Relaxed structures: P63/mmc WSe2(0001) on Fm-3m MgO(100)

7 cells of WSe2(0001) on 8 of MgO(100), with [1-100] along [011]; the film is strained by +3.6% and +2.5% in the plane and −1.1% along its normal. The learned potential PET-MAD placed the film on the substrate, for up to three pairs of terminations. DFT then relaxed up to 6 Å on each side of the interface, with the rest of the substrate held and the rest of the film rigid, and the same atoms of each slab alone.

The strained slab of P63/mmc WSe2(0001) alone (56 Se and 28 W atoms), relaxed in r2SCAN+rVV10:
84
Lattice="-5.9181 0 0 -2.9591 -11.8363 0 0 0 35.84" pbc="T T F"
Se -3.087 -10.318 6.501
Se -6.046 -8.627 6.501
Se -3.087 -6.936 6.501
Se -6.046 -5.246 6.501
Se -3.087 -3.555 6.501
Se -6.046 -1.864 6.501
Se -3.087 -0.173 6.501
W -5.056 -10.318 8.131
W -8.015 -8.627 8.131
W -5.056 -6.937 8.131
W -2.097 -5.246 8.131
W -5.056 -3.555 8.131
W -2.097 -1.864 8.131
W -5.056 -0.173 8.131
Se -3.087 -10.318 9.76
Se -6.046 -8.627 9.76
Se -3.087 -6.937 9.76
Se -6.046 -5.246 9.76
Se -3.087 -3.555 9.76
Se -6.046 -1.864 9.76
Se -3.087 -0.173 9.76
Se -7.037 -10.319 12.976
Se -4.078 -8.629 12.976
Se -7.037 -6.938 12.976
Se -4.078 -5.247 12.976
Se -1.119 -3.556 12.976
Se -4.078 -1.865 12.976
Se -1.119 -0.174 12.976
W -5.067 -10.32 14.61
W -8.026 -8.629 14.61
W -5.067 -6.938 14.61
W -2.108 -5.247 14.61
W -5.067 -3.557 14.61
W -2.108 -1.866 14.61
W -5.067 -0.175 14.61
Se -7.038 -10.32 16.244
Se -4.079 -8.629 16.244
Se -7.038 -6.938 16.244
Se -4.079 -5.247 16.244
Se -1.12 -3.556 16.244
Se -4.079 -1.865 16.244
Se -1.12 -0.174 16.244
Se -5.068 -10.32 19.449
Se -8.027 -8.63 19.449
Se -5.068 -6.939 19.449
Se -2.109 -5.248 19.449
Se -5.068 -3.557 19.449
Se -2.109 -1.866 19.449
Se -5.068 -0.175 19.449
W -7.039 -10.32 21.082
W -4.08 -8.629 21.082
W -7.039 -6.938 21.082
W -4.08 -5.247 21.082
W -1.121 -3.556 21.082
W -4.08 -1.865 21.082
W -1.12 -0.174 21.082
Se -5.068 -10.321 22.715
Se -8.027 -8.63 22.715
Se -5.068 -6.939 22.715
Se -2.109 -5.248 22.715
Se -5.068 -3.557 22.715
Se -2.109 -1.866 22.715
Se -5.068 -0.175 22.715
Se -7.021 -10.313 26.049
Se -4.062 -8.622 26.049
Se -7.021 -6.931 26.049
Se -4.062 -5.24 26.049
Se -1.103 -3.549 26.049
Se -4.062 -1.859 26.049
Se -1.103 -0.168 26.049
W -5.052 -10.315 27.678
W -8.011 -8.624 27.678
W -5.052 -6.933 27.678
W -2.093 -5.242 27.678
W -5.052 -3.551 27.678
W -2.093 -1.86 27.678
W -5.052 -0.169 27.678
Se -7.021 -10.315 29.311
Se -4.061 -8.624 29.311
Se -7.021 -6.933 29.311
Se -4.061 -5.242 29.311
Se -1.103 -3.551 29.311
Se -4.061 -1.86 29.311
Se -1.103 -0.169 29.311
